Relaxed structures: Os(0001) on MoN(10−10) (δ-MoN structure)

The metal film is strained to fit the substrate, and the learned potential PET-MAD placed it. DFT then relaxed the substrate's upper half and the film's two nearest planes, with the rest of the film rigid.

The strained film alone (40 Os atoms), relaxed in r2SCAN+rVV10:
40
Lattice="0 5.6299 0 -11.4469 0 0 0 0 28.1619" pbc="T T F"
Os -9.897 0.238 16.149
Os -5.342 0.799 16.144
Os -3.147 2.291 16.105
Os -9.912 3.037 16.139
Os -7.689 4.525 16.11
Os -3.027 5.276 16.143
Os -0.708 1.487 16.16
Os -7.616 1.887 16.154
Os -5.24 3.768 16.171
Os -0.75 4.182 16.16
Os -11.445 0.02 18.213
Os -6.913 0.465 18.241
Os -2.301 1.093 18.236
Os -9.164 1.672 18.23
Os -4.586 2.25 18.23
Os -11.445 2.836 18.242
Os -6.872 3.353 18.229
Os -2.338 3.857 18.244
Os -9.172 4.472 18.241
Os -4.55 5.131 18.24
Os -9.922 0.205 20.389
Os -5.343 0.768 20.389
Os -0.765 1.331 20.389
Os -7.633 1.894 20.389
Os -3.054 2.457 20.389
Os -9.922 3.02 20.389
Os -5.343 3.583 20.389
Os -0.765 4.146 20.389
Os -7.633 4.709 20.389
Os -3.054 5.272 20.389
Os -0.001 0.018 22.545
Os -6.87 0.581 22.545
Os -2.291 1.144 22.545
Os -9.159 1.707 22.545
Os -4.58 2.27 22.545
Os -0.001 2.833 22.545
Os -6.87 3.396 22.545
Os -2.291 3.959 22.545
Os -9.159 4.522 22.545
Os -4.58 5.085 22.545

The substrate's slab alone (32 Mo and 32 N atoms), relaxed in r2SCAN+rVV10:
64
Lattice="0 5.6299 0 -11.4469 0 0 0 0 28.1619" pbc="T T F"
N -7.148 4.196 5.5
N -1.424 4.196 5.5
N -7.145 1.383 5.604
N -1.422 1.383 5.604
N -10.011 4.186 5.59
N -4.287 4.186 5.59
Mo -8.536 2.825 6.243
Mo -2.812 2.825 6.243
Mo -8.539 5.578 6.24
Mo -5.752 5.572 6.238
Mo -2.816 5.578 6.24
Mo -0.028 5.572 6.238
Mo -5.762 2.823 6.262
Mo -0.038 2.823 6.262
N -10.011 1.391 6.772
N -4.288 1.391 6.772
N -8.572 4.162 7.829
N -5.728 4.248 7.83
N -2.849 4.162 7.829
N -0.004 4.248 7.83
Mo -9.959 0.009 8.526
Mo -4.236 0.009 8.526
Mo -10.057 2.783 8.55
Mo -4.334 2.783 8.55
Mo -7.216 0.021 8.553
Mo -1.493 0.021 8.553
Mo -7.099 2.792 8.59
Mo -1.375 2.792 8.59
N -5.723 1.276 9.42
N 0 1.276 9.42
N -8.585 1.454 9.421
N -2.862 1.454 9.421
N -10.008 4.232 10.232
N -4.284 4.232 10.232
N -7.155 4.236 10.267
N -1.432 4.236 10.267
Mo -11.429 2.804 11.072
Mo -8.595 2.833 11.13
Mo -5.706 2.804 11.072
Mo -2.872 2.833 11.13
Mo -11.436 5.572 11.133
Mo -5.713 5.572 11.133
Mo -8.594 5.6 11.153
Mo -2.87 5.6 11.153
N -10.023 1.405 11.846
N -7.146 1.405 11.837
N -4.299 1.405 11.846
N -1.423 1.405 11.837
N -8.584 4.235 12.91
N -2.861 4.235 12.91
Mo -10.058 0.043 13.437
Mo -7.111 0.047 13.434
Mo -4.335 0.043 13.437
Mo -1.388 0.047 13.434
Mo -10.053 2.795 13.421
Mo -7.115 2.791 13.409
Mo -4.33 2.795 13.421
Mo -1.392 2.791 13.409
N -8.581 1.447 14.082
N -2.858 1.447 14.082
N -5.724 4.229 14.063
N 0 4.229 14.063
N -5.725 1.418 14.174
N -0.001 1.418 14.174

The strained film alone (40 Os atoms), relaxed in r2SCAN+rVV10:
40
Lattice="0 5.6299 0 -11.4469 0 0 0 0 28.1619" pbc="T T F"
Os -5.903 0.482 16.42
Os -1.324 1.045 16.42
Os -8.192 1.608 16.42
Os -3.613 2.171 16.42
Os -10.481 2.734 16.42
Os -5.903 3.297 16.42
Os -1.324 3.86 16.42
Os -8.192 4.423 16.42
Os -3.613 4.986 16.42
Os -10.481 5.549 16.42
Os -7.461 0.225 18.501
Os -2.882 0.788 18.501
Os -9.75 1.351 18.501
Os -5.172 1.914 18.501
Os -0.593 2.477 18.501
Os -7.461 3.04 18.501
Os -2.882 3.603 18.501
Os -9.75 4.166 18.501
Os -5.172 4.729 18.501
Os -0.593 5.292 18.501
Os -5.918 0.462 20.658
Os -1.339 1.025 20.658
Os -8.208 1.588 20.658
Os -3.629 2.151 20.658
Os -10.497 2.714 20.658
Os -5.918 3.277 20.658
Os -1.339 3.84 20.658
Os -8.208 4.403 20.658
Os -3.629 4.966 20.658
Os -10.497 5.529 20.658
Os -7.444 0.274 22.814
Os -2.866 0.837 22.814
Os -9.734 1.4 22.814
Os -5.155 1.963 22.814
Os -0.576 2.526 22.814
Os -7.444 3.089 22.814
Os -2.866 3.652 22.814
Os -9.734 4.215 22.814
Os -5.155 4.778 22.814
Os -0.576 5.341 22.814
